Relaxed surfaces of CdMg3Te4 (P-43m)

Miller indices refer to the conventional cell with roughly a = 6.4 Å. A slab's termination, or an adsorbate's site, needn't be the most stable one. Unless it was free, the lattice is the bulk crystal's, which may come from another functional.

A (110) slab (3 Cd, 9 Mg and 12 Te atoms), relaxed in r2SCAN+rVV10 with the first 8 atoms held:
24
Lattice="6.458 0 0 0 9.133 0 0 0 25.8235" pbc="T T F"
Mg 0 0 11.757
Te 4.824 2.256 11.757
Cd 0 4.567 11.757
Te 4.824 6.877 11.757
Te 1.634 0 14.013
Mg 3.229 2.283 14.04
Mg 3.229 6.85 14.04
Te 1.634 4.567 14.067
Te 4.695 2.307 7.012
Te 4.695 6.826 7.012
Mg 6.031 4.567 7.731
Cd 5.997 0 7.767
Mg 3.286 2.283 9.39
Mg 3.286 6.85 9.39
Te 1.68 0 9.54
Te 1.678 4.567 9.478
Te 4.865 2.296 16.294
Te 4.865 6.837 16.294
Cd 0.092 0 16.421
Mg 0.04 4.567 16.401
Mg 2.791 2.284 18.091
Mg 2.791 6.849 18.091
Te 1.513 0 18.84
Te 1.477 4.567 18.762

A (100) slab (2 Cd, 6 Mg and 8 Te atoms), relaxed in r2SCAN+rVV10:
16
Lattice="6.458 0 0 0 6.458 0 0 0 27.296" pbc="T T F"
Te 4.927 1.794 8.784
Te 1.531 4.664 8.784
Mg 3.229 0 9.79
Cd 0 0 10.263
Mg 3.229 3.229 10.404
Te 1.735 1.504 12.078
Te 4.723 4.954 12.078
Mg 0 3.229 13.407
Mg 3.229 0 13.889
Te 4.954 1.735 15.218
Te 1.504 4.723 15.218
Mg 3.229 3.229 16.892
Cd 0 0 17.033
Mg 0 3.229 17.506
Te 1.794 1.531 18.512
Te 4.664 4.927 18.512

A (210) slab (4 Cd, 12 Mg and 16 Te atoms), relaxed in r2SCAN+rVV10 with the first 14 atoms held:
32
Lattice="6.458 0 0 0 14.4406 0 0 0 27.3765" pbc="T T F"
Mg 3.229 5.776 11.522
Mg 0 12.997 11.522
Te 4.824 0.696 12.236
Te 1.634 7.934 12.27
Cd 0 2.888 12.966
Mg 3.229 10.108 12.966
Te 4.824 5.08 13.697
Te 1.634 12.283 13.662
Mg 3.229 0 14.41
Mg 0 7.22 14.41
Te 4.824 9.361 15.124
Te 1.634 2.157 15.158
Mg 3.229 4.332 15.854
Cd 0 11.552 15.854
Te 4.533 2.382 7.824
Cd 6.408 0.67 8.554
Te 4.558 6.648 9.234
Mg 5.878 4.321 9.257
Te 1.804 13.437 9.381
Mg 3.158 1.33 10.066
Cd 5.932 8.6 10.64
Te 1.611 3.578 10.753
Te 4.658 11.015 10.75
Te 1.444 6.326 16.592
Te 4.687 13.751 16.672
Mg 2.725 8.667 16.776
Mg 6.386 1.547 17.351
Mg 3.201 1.679 17.948
Te 4.874 3.723 17.995
Te 1.272 10.53 18.159
Mg 2.52 12.877 18.247
Te 1.359 0.535 19.495

A (331) slab (7 Cd, 21 Mg and 28 Te atoms), relaxed in r2SCAN+rVV10 with the first 24 atoms held:
56
Lattice="9.133 0 0 4.5665 19.905 0 0 0 23.6619" pbc="T T F"
Te 2.31 2.6 10.171
Te 6.823 2.6 10.171
Te 4.567 12.584 10.206
Te 9.133 12.597 10.153
Mg 4.567 4.191 10.546
Cd 9.133 4.191 10.546
Mg 6.85 14.143 10.546
Mg 11.416 14.143 10.546
Te 9.133 18.882 11.635
Te 2.31 8.886 11.652
Te 6.823 8.886 11.652
Te 4.567 18.87 11.688
Mg 2.283 0.524 12.027
Mg 6.85 0.524 12.027
Mg 4.567 10.476 12.027
Cd 9.133 10.476 12.027
Te 4.567 5.263 13.116
Te 6.823 15.172 13.134
Te 11.444 15.172 13.134
Te 9.133 5.251 13.169
Mg 2.283 6.81 13.509
Mg 6.85 6.81 13.509
Mg 4.567 16.762 13.509
Cd 9.133 16.762 13.509
Te 2.253 9.728 7.048
Te 6.88 9.728 7.048
Te 4.567 19.741 7.011
Te 9.133 19.704 7.094
Mg 2.274 0.865 7.996
Mg 6.859 0.865 7.996
Cd 4.567 10.769 8.039
Mg 9.133 10.839 8.011
Te 9.133 6.148 8.615
Te 6.885 16.069 8.653
Te 11.381 16.069 8.653
Te 4.567 6.201 8.753
Cd 4.567 17.584 8.844
Mg 2.264 7.664 8.926
Mg 6.869 7.664 8.926
Mg 9.133 17.612 8.927
Cd 4.567 2.911 14.427
Mg 9.133 2.879 14.371
Mg 6.848 12.845 14.419
Mg 11.418 12.845 14.419
Te 2.266 1.442 14.805
Te 6.867 1.442 14.805
Te 4.567 11.42 14.784
Te 9.133 11.468 14.884
Cd 4.567 8.812 15.818
Mg 9.133 8.876 15.783
Mg 6.86 18.763 15.798
Mg 11.407 18.763 15.798
Te 2.245 7.446 16.241
Te 6.888 7.446 16.241
Te 4.567 17.418 16.236
Te 9.133 17.411 16.3

A (110) slab (6 Cd, 18 Mg and 24 Te atoms), relaxed in r2SCAN+rVV10:
48
Lattice="9.133 0 0 0 12.916 0 0 0 28.134" pbc="T T F"
Te 0 11.352 6.952
Te 4.567 11.36 7.073
Mg 2.262 10.232 7.837
Mg 6.871 10.232 7.837
Cd 0 0.182 9.226
Mg 4.567 0.15 9.304
Te 2.315 1.739 9.252
Te 6.818 1.739 9.252
Te 2.3 7.977 9.507
Te 6.833 7.977 9.507
Mg 4.567 6.601 10.161
Cd 0 6.623 10.252
Te 0 11.228 11.59
Te 4.567 11.226 11.586
Mg 2.287 2.931 11.664
Mg 6.846 2.931 11.664
Te 4.567 4.581 11.922
Mg 2.278 9.662 11.853
Mg 6.855 9.662 11.853
Te 0 4.568 12.025
Mg 0 12.754 13.894
Cd 4.567 12.756 13.937
Te 2.255 1.488 14.08
Te 6.878 1.488 14.08
Te 2.255 7.946 14.054
Te 6.878 7.946 14.054
Mg 0 6.296 14.24
Cd 4.567 6.298 14.197
Te 0 11.026 16.109
Te 4.567 11.039 16.211
Mg 2.278 3.204 16.281
Mg 6.855 3.204 16.281
Te 0 4.77 16.544
Te 4.567 4.768 16.548
Mg 2.287 9.389 16.47
Mg 6.846 9.389 16.47
Cd 0 0.165 17.882
Mg 4.567 0.143 17.973
Te 2.3 1.518 18.627
Te 6.833 1.518 18.627
Mg 4.567 6.608 18.83
Cd 0 6.64 18.908
Te 2.315 8.197 18.882
Te 6.818 8.197 18.882
Mg 2.262 3.774 20.297
Mg 6.871 3.774 20.297
Te 4.567 4.902 21.061
Te 0 4.894 21.182
